Relaxed structures from a DFT study of these cases:
- Al vacancy in Pt2Al3 (P-3m1)
- Pt vacancy in Pt2Al3 (P-3m1)
- interstitial Al in Pt2Al3 (P-3m1)
- interstitial Pt in Pt2Al3 (P-3m1)
- Pt on Al's site in Pt2Al3 (P-3m1)
- Al on Pt's site in Pt2Al3 (P-3m1)

They can include metastable forms and reference structures, such as a clean host or a free molecule. Learned potentials proposed many of the starting structures, and made any amorphous part.

A periodic cell (Al108Pt71), relaxed in r2SCAN:
179
Lattice="12.6334 7.2939 -5.194 0 -14.5878 -5.194 -12.6334 7.2939 -5.194" pbc="T T T"
Pt -2.085 -1.201 -14.715
Pt 2.085 -1.201 -14.715
Al -4.202 -2.425 -13.753
Al 0 -2.432 -13.751
Al 4.202 -2.425 -13.753
Al -2.146 1.192 -13.759
Al 2.146 1.192 -13.759
Al 0 4.91 -13.759
Al 0 2.431 -12.263
Al -2.104 -1.229 -12.218
Al 2.104 -1.229 -12.218
Pt -6.315 -6.078 -11.252
Pt 6.315 -6.078 -11.252
Pt -4.213 -2.433 -11.253
Pt 0 -2.435 -11.251
Pt 4.213 -2.433 -11.253
Pt -2.096 1.221 -11.274
Pt 2.096 1.221 -11.274
Pt 0 4.852 -11.274
Pt -10.538 -6.072 -11.214
Pt 10.538 -6.072 -11.214
Pt -8.425 -2.433 -11.249
Pt 8.425 -2.433 -11.249
Pt 0 12.159 -11.249
Al -4.209 -7.294 -10.382
Al 0 -7.295 -10.385
Al 4.209 -7.294 -10.382
Al -2.107 -3.65 -10.39
Al 2.107 -3.65 -10.39
Al -6.323 -3.648 -10.382
Al 6.323 -3.648 -10.382
Al -8.427 -0.005 -10.382
Al -4.205 0.004 -10.4
Al 0 0.001 -10.384
Al 4.205 0.004 -10.4
Al 8.427 -0.005 -10.382
Al -2.105 3.646 -10.384
Al 2.105 3.646 -10.384
Al 0 7.286 -10.4
Al -2.103 10.947 -10.382
Al 2.103 10.947 -10.382
Pt -8.445 -4.852 -9.521
Pt -4.213 -4.861 -9.524
Pt 0 -4.861 -9.523
Pt 4.213 -4.861 -9.524
Pt 8.445 -4.852 -9.521
Pt -10.53 -1.24 -9.521
Pt -6.312 -1.213 -9.527
Pt -2.103 -1.211 -9.528
Pt 2.103 -1.211 -9.528
Pt 6.312 -1.213 -9.527
Pt 10.53 -1.24 -9.521
Pt -4.206 2.431 -9.528
Pt 0 2.431 -9.533
Pt 4.206 2.431 -9.528
Pt -2.103 6.074 -9.528
Pt 2.103 6.074 -9.528
Pt 0 9.72 -9.527
Al -4.209 -9.726 -8.553
Al 4.209 -9.726 -8.553
Al -6.327 -6.074 -8.559
Al -2.106 -6.076 -8.557
Al 2.106 -6.076 -8.557
Al 6.327 -6.074 -8.559
Al -8.421 -2.431 -8.557
Al -4.21 -2.428 -8.556
Al 0 -2.431 -8.554
Al 4.21 -2.428 -8.556
Al 8.421 -2.431 -8.557
Al -10.529 1.205 -8.559
Al -6.314 1.215 -8.556
Al -2.102 1.218 -8.557
Al 2.102 1.218 -8.557
Al 6.314 1.215 -8.556
Al 10.529 1.205 -8.559
Al -8.421 4.861 -8.557
Al -4.211 4.862 -8.554
Al 0 4.859 -8.557
Al 4.211 4.862 -8.554
Al 8.421 4.861 -8.557
Al -6.315 8.509 -8.557
Al -2.103 8.507 -8.556
Al 2.103 8.507 -8.556
Al 6.315 8.509 -8.557
Al 0 -9.738 -8.537
Al -6.316 -8.51 -7.03
Al -2.109 -8.501 -7.025
Al 2.109 -8.501 -7.025
Al 6.316 -8.51 -7.03
Al -8.411 -4.854 -7.024
Al -4.214 -4.862 -7.028
Al 0 -4.861 -7.027
Al 4.214 -4.862 -7.028
Al 8.411 -4.854 -7.024
Al -10.515 -1.21 -7.024
Al -6.315 -1.215 -7.028
Al -2.104 -1.212 -7.026
Al 2.104 -1.212 -7.026
Al 6.315 -1.215 -7.028
Al 10.515 -1.21 -7.024
Al -8.423 2.429 -7.028
Al -4.207 2.431 -7.026
Al 0 2.431 -7.023
Al 4.207 2.431 -7.026
Al 8.423 2.429 -7.028
Al -6.315 6.077 -7.027
Al -2.103 6.075 -7.026
Al 2.103 6.075 -7.026
Al 6.315 6.077 -7.027
Al -4.21 9.727 -7.028
Al 0 9.723 -7.028
Al 4.21 9.727 -7.028
Pt -6.314 -6.08 -6.059
Pt -2.106 -6.077 -6.058
Pt 2.106 -6.077 -6.058
Pt 6.314 -6.08 -6.059
Pt -8.419 -2.429 -6.057
Pt -4.208 -2.43 -6.059
Pt 0 -2.431 -6.058
Pt 4.208 -2.43 -6.059
Pt 8.419 -2.429 -6.057
Pt -10.528 1.218 -6.059
Pt -6.314 1.217 -6.059
Pt -2.103 1.217 -6.055
Pt 2.103 1.217 -6.055
Pt 6.314 1.217 -6.059
Pt 10.528 1.218 -6.059
Pt -8.421 4.861 -6.058
Pt -4.211 4.862 -6.058
Pt 0 4.86 -6.055
Pt 4.211 4.862 -6.058
Pt 8.421 4.861 -6.058
Pt -2.106 8.506 -6.059
Pt 2.106 8.506 -6.059
Pt 0 -9.737 -6.02
Al -2.062 -10.966 -5.278
Al 2.062 -10.966 -5.278
Al 0 -7.286 -5.2
Al -6.313 -3.647 -5.196
Al -2.106 -3.645 -5.188
Al 2.106 -3.645 -5.188
Al 6.313 -3.647 -5.196
Al -8.42 0.003 -5.196
Al -4.21 0 -5.191
Al 0 0.004 -5.186
Al 4.21 0 -5.191
Al 8.42 0.003 -5.196
Al -6.315 3.645 -5.188
Al -2.102 3.645 -5.186
Al 2.102 3.645 -5.186
Al 6.315 3.645 -5.188
Al -8.415 7.29 -5.2
Al 8.415 7.29 -5.2
Pt -4.211 -4.865 -4.33
Pt 0 -4.862 -4.332
Pt 4.211 -4.865 -4.33
Pt -6.318 -1.216 -4.329
Pt -2.105 -1.212 -4.326
Pt 2.105 -1.212 -4.326
Pt 6.318 -1.216 -4.329
Pt -8.425 2.433 -4.33
Pt -4.207 2.43 -4.326
Pt 0 2.431 -4.303
Pt 4.207 2.43 -4.326
Pt 8.425 2.433 -4.33
Pt -6.316 6.078 -4.332
Pt -2.102 6.076 -4.326
Pt 2.102 6.076 -4.326
Pt 6.316 6.078 -4.332
Al 0 -2.429 -3.359
Al -2.095 1.222 -3.343
Al 2.095 1.222 -3.343
Al 0 -4.862 -1.836
Al -2.111 -1.222 -1.831
Al 2.111 -1.222 -1.831
Al -4.22 2.43 -1.831
Al 0 2.431 -1.753
Al 4.22 2.43 -1.831
Al 0 0.05 -0.084

A periodic cell (Al109Pt71), relaxed in r2SCAN:
180
Lattice="12.6334 7.2939 -5.194 0 -14.5878 -5.194 -12.6334 7.2939 -5.194" pbc="T T T"
Al -4.214 -2.438 -13.753
Al 0 -2.442 -13.751
Al 4.214 -2.438 -13.753
Al -2.249 1.133 -13.719
Al 2.249 1.133 -13.719
Al 0 5.029 -13.719
Al -2.095 -1.248 -12.213
Al 2.095 -1.248 -12.213
Al 0 2.431 -12.206
Pt -8.374 -2.403 -11.262
Pt -4.202 -2.432 -11.254
Pt 0 -2.441 -11.251
Pt 4.202 -2.432 -11.254
Pt 8.374 -2.403 -11.262
Pt -2.099 1.22 -11.268
Pt 2.099 1.22 -11.268
Pt 0 4.855 -11.268
Pt 0 12.101 -11.262
Pt -10.616 -6.028 -11.169
Pt 10.616 -6.028 -11.169
Al -2.105 -3.652 -10.386
Al 2.105 -3.652 -10.386
Al -6.3 -3.647 -10.383
Al 6.3 -3.647 -10.383
Al -8.414 0.014 -10.383
Al -4.206 0.003 -10.393
Al 0 -0.003 -10.382
Al 4.206 0.003 -10.393
Al 8.414 0.014 -10.383
Al -2.108 3.648 -10.382
Al 2.108 3.648 -10.382
Al 0 7.288 -10.393
Al -2.114 10.927 -10.383
Al 2.114 10.927 -10.383
Pt -2.099 -8.514 -9.51
Pt 2.099 -8.514 -9.51
Pt -8.415 -4.858 -9.524
Pt -4.209 -4.863 -9.525
Pt 0 -4.86 -9.523
Pt 4.209 -4.863 -9.525
Pt 8.415 -4.858 -9.524
Pt -6.31 -1.212 -9.527
Pt -2.101 -1.21 -9.528
Pt 2.101 -1.21 -9.528
Pt 6.31 -1.212 -9.527
Pt -4.204 2.433 -9.528
Pt 0 2.431 -9.525
Pt 4.204 2.433 -9.528
Pt -2.103 6.071 -9.528
Pt 2.103 6.071 -9.528
Pt 0 9.717 -9.527
Al -4.222 -9.719 -8.561
Al 4.222 -9.719 -8.561
Al -6.309 -6.077 -8.559
Al -2.104 -6.072 -8.558
Al 2.104 -6.072 -8.558
Al 6.309 -6.077 -8.559
Al -8.413 -2.426 -8.557
Al -4.207 -2.427 -8.556
Al 0 -2.429 -8.553
Al 4.207 -2.427 -8.556
Al 8.413 -2.426 -8.557
Al -10.523 1.221 -8.559
Al -6.311 1.217 -8.556
Al -2.106 1.216 -8.555
Al 2.106 1.216 -8.555
Al 6.311 1.217 -8.556
Al 10.523 1.221 -8.559
Al -8.416 4.861 -8.558
Al -4.209 4.861 -8.553
Al 0 4.863 -8.555
Al 4.209 4.861 -8.553
Al 8.416 4.861 -8.558
Al -6.312 8.505 -8.558
Al -2.104 8.504 -8.556
Al 2.104 8.504 -8.556
Al 6.312 8.505 -8.558
Al 0 -9.712 -8.539
Al -6.348 -8.491 -7.037
Al -2.121 -8.486 -7.023
Al 2.121 -8.486 -7.023
Al 6.348 -8.491 -7.037
Al -4.21 -4.858 -7.028
Al 0 -4.855 -7.028
Al 4.21 -4.858 -7.028
Al -8.4 -4.838 -7.019
Al 8.4 -4.838 -7.019
Al -10.495 -1.208 -7.019
Al -6.308 -1.211 -7.029
Al -2.105 -1.211 -7.025
Al 2.105 -1.211 -7.025
Al 6.308 -1.211 -7.029
Al 10.495 -1.208 -7.019
Al -8.418 2.43 -7.028
Al -4.206 2.43 -7.025
Al 0 2.431 -7.032
Al 4.206 2.43 -7.025
Al 8.418 2.43 -7.028
Al -6.31 6.075 -7.028
Al -2.102 6.075 -7.025
Al 2.102 6.075 -7.025
Al 6.31 6.075 -7.028
Al -4.208 9.722 -7.028
Al 0 9.715 -7.029
Al 4.208 9.722 -7.028
Pt -6.32 -6.07 -6.06
Pt -2.102 -6.078 -6.061
Pt 2.102 -6.078 -6.061
Pt 6.32 -6.07 -6.06
Pt -8.414 -2.426 -6.057
Pt -4.205 -2.427 -6.057
Pt 0 -2.426 -6.055
Pt 4.205 -2.427 -6.057
Pt 8.414 -2.426 -6.057
Pt -10.523 1.208 -6.06
Pt -6.31 1.219 -6.057
Pt -2.106 1.215 -6.058
Pt 2.106 1.215 -6.058
Pt 6.31 1.219 -6.057
Pt 10.523 1.208 -6.06
Pt -8.421 4.865 -6.061
Pt -4.207 4.86 -6.055
Pt 0 4.863 -6.058
Pt 4.207 4.86 -6.055
Pt 8.421 4.865 -6.061
Pt -6.318 8.507 -6.061
Pt -2.105 8.502 -6.057
Pt 2.105 8.502 -6.057
Pt 6.318 8.507 -6.061
Pt 0 -9.826 -5.975
Al -2.211 -10.88 -5.35
Al 2.211 -10.88 -5.35
Al 0 -7.294 -5.221
Al -6.313 -3.644 -5.192
Al -2.105 -3.644 -5.192
Al 2.105 -3.644 -5.192
Al 6.313 -3.644 -5.192
Al -8.417 0.002 -5.192
Al -4.21 0.001 -5.197
Al 0 -0.001 -5.19
Al 4.21 0.001 -5.197
Al 8.417 0.002 -5.192
Al -6.314 3.646 -5.192
Al -2.107 3.648 -5.19
Al 2.107 3.648 -5.19
Al 6.314 3.646 -5.192
Al -8.423 7.294 -5.221
Al -4.208 7.292 -5.192
Al 0 7.293 -5.197
Al 4.208 7.292 -5.192
Al 8.423 7.294 -5.221
Al 0 -12.156 -4.482
Pt 0 2.431 -4.358
Pt -2.113 -8.506 -4.33
Pt 2.113 -8.506 -4.33
Pt -4.212 -4.86 -4.331
Pt 0 -4.868 -4.337
Pt 4.212 -4.86 -4.331
Pt -6.319 -1.217 -4.329
Pt -2.105 -1.208 -4.316
Pt 2.105 -1.208 -4.316
Pt 6.319 -1.217 -4.329
Pt -8.421 2.429 -4.331
Pt -4.204 2.428 -4.316
Pt 4.204 2.428 -4.316
Pt 8.421 2.429 -4.331
Pt -10.528 6.07 -4.33
Pt -6.321 6.081 -4.337
Pt 6.321 6.081 -4.337
Pt 10.528 6.07 -4.33
Al 0 -2.444 -3.367
Al -2.117 1.209 -3.345
Al 2.117 1.209 -3.345
Al 0 2.431 -1.933
Al 0 -4.899 -1.843
Al -2.118 -1.241 -1.829
Al 2.118 -1.241 -1.829
Al -4.239 2.433 -1.829
Al 4.239 2.433 -1.829
Al 0 -0.121 -0.156

A periodic cell (Al107Pt73), relaxed in r2SCAN:
180
Lattice="12.6334 7.2939 -5.194 0 -14.5878 -5.194 -12.6334 7.2939 -5.194" pbc="T T T"
Pt 0 0 -15.145
Al 0 -2.324 -13.785
Al -2.012 1.162 -13.785
Al 2.012 1.162 -13.785
Al -4.267 -2.464 -13.733
Al 4.267 -2.464 -13.733
Al 0 4.927 -13.733
Al -2.151 -1.242 -12.214
Al 2.151 -1.242 -12.214
Al 0 2.484 -12.214
Pt -10.507 -6.066 -11.259
Pt -2.103 -6.072 -11.251
Pt 2.103 -6.072 -11.251
Pt 10.507 -6.066 -11.259
Pt 0 -2.42 -11.273
Pt -6.31 1.215 -11.251
Pt -2.096 1.21 -11.273
Pt 2.096 1.21 -11.273
Pt 6.31 1.215 -11.251
Pt -4.207 4.857 -11.251
Pt 4.207 4.857 -11.251
Pt 0 12.132 -11.259
Pt -4.236 -2.446 -11.229
Pt 4.236 -2.446 -11.229
Pt 0 4.891 -11.229
Al 0 -7.29 -10.387
Al -6.338 -3.659 -10.377
Al 6.338 -3.659 -10.377
Al -2.107 -3.644 -10.389
Al 2.107 -3.644 -10.389
Al -4.209 -0.003 -10.389
Al 0 0 -10.415
Al 4.209 -0.003 -10.389
Al -6.313 3.645 -10.387
Al -2.102 3.647 -10.389
Al 2.102 3.647 -10.389
Al 6.313 3.645 -10.387
Al 0 7.318 -10.377
Pt -8.428 -4.866 -9.512
Pt -4.216 -4.866 -9.52
Pt 0 -4.853 -9.529
Pt 4.216 -4.866 -9.52
Pt 8.428 -4.866 -9.512
Pt -6.322 -1.218 -9.52
Pt -2.105 -1.215 -9.525
Pt 2.105 -1.215 -9.525
Pt 6.322 -1.218 -9.52
Pt -4.203 2.426 -9.529
Pt 0 2.431 -9.525
Pt 4.203 2.426 -9.529
Pt -2.106 6.084 -9.52
Pt 2.106 6.084 -9.52
Pt 0 9.732 -9.512
Al -4.199 -9.734 -8.552
Al 0 -9.736 -8.551
Al 4.199 -9.734 -8.552
Al -6.323 -6.079 -8.554
Al -2.107 -6.074 -8.557
Al 2.107 -6.074 -8.557
Al 6.323 -6.079 -8.554
Al -8.426 -2.436 -8.554
Al -4.212 -2.432 -8.551
Al 0 -2.425 -8.559
Al 4.212 -2.432 -8.551
Al 8.426 -2.436 -8.554
Al -10.53 1.23 -8.552
Al -6.314 1.212 -8.557
Al -2.1 1.213 -8.559
Al 2.1 1.213 -8.559
Al 6.314 1.212 -8.557
Al 10.53 1.23 -8.552
Al -8.432 4.868 -8.551
Al -4.207 4.862 -8.557
Al 0 4.864 -8.551
Al 4.207 4.862 -8.557
Al 8.432 4.868 -8.551
Al -6.33 8.504 -8.552
Al -2.103 8.516 -8.554
Al 2.103 8.516 -8.554
Al 6.33 8.504 -8.552
Al -6.309 -8.507 -7.024
Al -2.099 -8.499 -7.03
Al 2.099 -8.499 -7.03
Al 6.309 -8.507 -7.024
Al -8.447 -4.877 -7.035
Al -4.216 -4.865 -7.027
Al 0 -4.856 -7.03
Al 4.216 -4.865 -7.027
Al 8.447 -4.877 -7.035
Al -10.521 -1.21 -7.024
Al -6.321 -1.219 -7.027
Al -2.106 -1.216 -7.024
Al 2.106 -1.216 -7.024
Al 6.321 -1.219 -7.027
Al 10.521 -1.21 -7.024
Al -8.409 2.432 -7.03
Al -4.205 2.428 -7.03
Al 0 2.432 -7.024
Al 4.205 2.428 -7.03
Al 8.409 2.432 -7.03
Al -6.31 6.067 -7.03
Al -2.105 6.083 -7.027
Al 2.105 6.083 -7.027
Al 6.31 6.067 -7.03
Al -4.213 9.717 -7.024
Al 4.213 9.717 -7.024
Al 0 9.754 -7.035
Pt -4.209 -9.718 -6.058
Pt 0 -9.692 -6.075
Pt 4.209 -9.718 -6.058
Pt -2.108 -6.068 -6.061
Pt 2.108 -6.068 -6.061
Pt -4.211 -2.431 -6.057
Pt 0 -2.427 -6.057
Pt 4.211 -2.431 -6.057
Pt -10.52 1.214 -6.058
Pt -6.309 1.208 -6.061
Pt -2.102 1.214 -6.057
Pt 2.102 1.214 -6.057
Pt 6.309 1.208 -6.061
Pt 10.52 1.214 -6.058
Pt -8.394 4.846 -6.075
Pt 8.394 4.846 -6.075
Pt -4.201 4.86 -6.061
Pt 0 4.863 -6.057
Pt 4.201 4.86 -6.061
Pt -6.312 8.504 -6.058
Pt 6.312 8.504 -6.058
Al -2.116 -10.92 -5.2
Al 2.116 -10.92 -5.2
Al -4.216 -7.288 -5.196
Al 0 -7.286 -5.204
Al 4.216 -7.288 -5.196
Al -2.105 -3.642 -5.191
Al 2.105 -3.642 -5.191
Al -8.419 -0.007 -5.196
Al -4.207 -0.002 -5.191
Al 0 0 -5.192
Al 4.207 -0.002 -5.191
Al 8.419 -0.007 -5.196
Al -10.515 3.627 -5.2
Al -6.31 3.643 -5.204
Al -2.101 3.644 -5.191
Al 2.101 3.644 -5.191
Al 6.31 3.643 -5.204
Al 10.515 3.627 -5.2
Al -8.399 7.292 -5.2
Al -4.203 7.295 -5.196
Al 4.203 7.295 -5.196
Al 8.399 7.292 -5.2
Pt 0 -11.972 -4.315
Pt -2.112 -8.485 -4.328
Pt 2.112 -8.485 -4.328
Pt -4.214 -4.861 -4.333
Pt 0 -4.862 -4.332
Pt 4.214 -4.861 -4.333
Pt -6.316 -1.219 -4.333
Pt -2.103 -1.214 -4.318
Pt 2.103 -1.214 -4.318
Pt 6.316 -1.219 -4.333
Pt -8.404 2.413 -4.328
Pt -4.211 2.431 -4.332
Pt 0 2.428 -4.318
Pt 4.211 2.431 -4.332
Pt 8.404 2.413 -4.328
Pt -10.368 5.986 -4.315
Pt 10.368 5.986 -4.315
Pt -6.292 6.072 -4.328
Pt -2.102 6.08 -4.333
Pt 2.102 6.08 -4.333
Pt 6.292 6.072 -4.328
Al 0 -2.436 -3.355
Al -2.109 1.218 -3.355
Al 2.109 1.218 -3.355
Al 0 -4.837 -1.825
Al -2.058 -1.188 -1.798
Al 2.058 -1.188 -1.798
Al -4.189 2.419 -1.825
Al 0 2.376 -1.798
Al 4.189 2.419 -1.825

A periodic cell (Al107Pt73), relaxed in r2SCAN:
180
Lattice="12.6334 7.2939 -5.194 0 -14.5878 -5.194 -12.6334 7.2939 -5.194" pbc="T T T"
Al -4.213 -2.431 -13.75
Al 4.213 -2.431 -13.75
Al 0 -2.406 -13.741
Al -1.969 1.295 -13.697
Al 1.969 1.295 -13.697
Al 0 4.704 -13.697
Pt 0 2.431 -12.288
Al -2.137 -1.223 -12.222
Al 2.137 -1.223 -12.222
Pt -2.106 -6.071 -11.252
Pt 2.106 -6.071 -11.252
Pt -4.226 -2.446 -11.251
Pt 4.226 -2.446 -11.251
Pt -6.317 -6.08 -11.249
Pt 6.317 -6.08 -11.249
Pt 0 -2.409 -11.245
Pt -2.228 1.145 -11.196
Pt 2.228 1.145 -11.196
Pt -4.192 4.852 -11.245
Pt 4.192 4.852 -11.245
Pt 0 5.004 -11.196
Al 0 0.067 -10.538
Al -2.048 3.613 -10.538
Al 2.048 3.613 -10.538
Al -8.427 -7.291 -10.37
Al -4.211 -7.291 -10.388
Al 4.211 -7.291 -10.388
Al 8.427 -7.291 -10.37
Al -6.332 -3.657 -10.373
Al 6.332 -3.657 -10.373
Al -2.104 -3.64 -10.382
Al 2.104 -3.64 -10.382
Al -8.439 -0.008 -10.373
Al -4.243 -0.019 -10.365
Al 4.243 -0.019 -10.365
Al 8.439 -0.008 -10.373
Al -6.31 3.644 -10.382
Al 6.31 3.644 -10.382
Al -4.206 7.289 -10.382
Al 0 7.331 -10.365
Al 4.206 7.289 -10.382
Al -2.107 10.96 -10.373
Al 2.107 10.96 -10.373
Pt -10.534 -8.488 -9.517
Pt 10.534 -8.488 -9.517
Pt -8.444 -4.868 -9.517
Pt -4.212 -4.862 -9.523
Pt 0 -4.859 -9.526
Pt 4.212 -4.862 -9.523
Pt 8.444 -4.868 -9.517
Pt -6.332 -1.225 -9.52
Pt -2.099 -1.226 -9.509
Pt 2.099 -1.226 -9.509
Pt 6.332 -1.225 -9.52
Pt -4.217 2.442 -9.509
Pt 0 2.431 -9.496
Pt 4.217 2.442 -9.509
Pt -2.118 6.078 -9.509
Pt 2.118 6.078 -9.509
Pt 0 9.743 -9.52
Al -4.21 -9.726 -8.557
Al 0 -9.708 -8.566
Al 4.21 -9.726 -8.557
Al -6.316 -6.08 -8.556
Al -2.105 -6.075 -8.556
Al 2.105 -6.075 -8.556
Al 6.316 -6.08 -8.556
Al -4.208 -2.43 -8.555
Al 0 -2.418 -8.555
Al 4.208 -2.43 -8.555
Al -10.529 1.217 -8.556
Al -6.314 1.218 -8.555
Al 6.314 1.218 -8.555
Al 10.529 1.217 -8.556
Al -8.419 4.861 -8.556
Al -4.2 4.856 -8.555
Al 4.2 4.856 -8.555
Al 8.419 4.861 -8.556
Al -6.314 8.508 -8.556
Al -2.106 8.506 -8.555
Al 2.106 8.506 -8.555
Al 6.314 8.508 -8.556
Al -8.444 -2.444 -8.547
Al 8.444 -2.444 -8.547
Al -2.097 1.221 -8.546
Al 2.097 1.221 -8.546
Al 0 4.852 -8.546
Al -6.314 -8.511 -7.029
Al -2.103 -8.498 -7.031
Al 2.103 -8.498 -7.031
Al 6.314 -8.511 -7.029
Al -8.4 -4.886 -7.028
Al -4.208 -4.862 -7.027
Al 0 -4.861 -7.029
Al 4.208 -4.862 -7.027
Al 8.4 -4.886 -7.028
Al -10.537 -1.185 -7.028
Al -6.33 -1.224 -7.025
Al -2.108 -1.218 -7.025
Al 2.108 -1.218 -7.025
Al 6.33 -1.224 -7.025
Al 10.537 -1.185 -7.028
Al -8.421 2.434 -7.027
Al -4.215 2.43 -7.025
Al 0 2.431 -7.028
Al 4.215 2.43 -7.025
Al 8.421 2.434 -7.027
Al -6.315 6.077 -7.029
Al -2.106 6.082 -7.025
Al 2.106 6.082 -7.025
Al 6.315 6.077 -7.029
Al -4.212 9.723 -7.027
Al 0 9.741 -7.025
Al 4.212 9.723 -7.027
Pt -4.215 -9.723 -6.064
Pt 0 -9.686 -6.085
Pt 4.215 -9.723 -6.064
Pt -6.297 -6.084 -6.057
Pt -2.104 -6.077 -6.055
Pt 2.104 -6.077 -6.055
Pt 6.297 -6.084 -6.057
Pt -4.218 -2.435 -6.058
Pt 0 -2.434 -6.056
Pt 4.218 -2.435 -6.058
Pt -10.523 1.236 -6.057
Pt -6.323 1.212 -6.058
Pt -2.11 1.213 -6.051
Pt 2.11 1.213 -6.051
Pt 6.323 1.212 -6.058
Pt 10.523 1.236 -6.057
Pt -8.421 4.863 -6.055
Pt -4.213 4.864 -6.056
Pt 0 4.868 -6.051
Pt 4.213 4.864 -6.056
Pt 8.421 4.863 -6.055
Pt -10.494 8.49 -6.085
Pt 10.494 8.49 -6.085
Al -2.118 -10.934 -5.245
Al 2.118 -10.934 -5.245
Al 0 -7.299 -5.176
Al -2.108 -3.648 -5.194
Al 2.108 -3.648 -5.194
Al -4.217 -0.003 -5.2
Al 0 -0.004 -5.198
Al 4.217 -0.003 -5.2
Al -6.319 3.646 -5.194
Al -2.109 3.649 -5.198
Al 2.109 3.649 -5.198
Al 6.319 3.646 -5.194
Al 0 7.301 -5.2
Pt 0 -12.156 -4.58
Pt -2.09 -8.526 -4.323
Pt 2.09 -8.526 -4.323
Pt -4.211 -4.864 -4.329
Pt 0 -4.863 -4.331
Pt 4.211 -4.864 -4.329
Pt -6.32 -1.217 -4.332
Pt -2.108 -1.223 -4.336
Pt 2.108 -1.223 -4.336
Pt 6.32 -1.217 -4.332
Pt -8.423 2.432 -4.329
Pt -4.218 2.432 -4.336
Pt 0 2.431 -4.35
Pt 4.218 2.432 -4.336
Pt 8.423 2.432 -4.329
Pt -6.317 6.079 -4.331
Pt -2.11 6.084 -4.336
Pt 2.11 6.084 -4.336
Pt 6.317 6.079 -4.331
Al 0 -2.43 -3.363
Al -2.12 1.207 -3.372
Al 2.12 1.207 -3.372
Al 0 2.431 -1.891
Al 0 -4.86 -1.835
Al -2.117 -1.219 -1.837
Al 2.117 -1.219 -1.837
Al -4.22 2.423 -1.837
Al 4.22 2.423 -1.837
Pt 0 -2.435 -0.87
Al 0 -0.014 -0.051
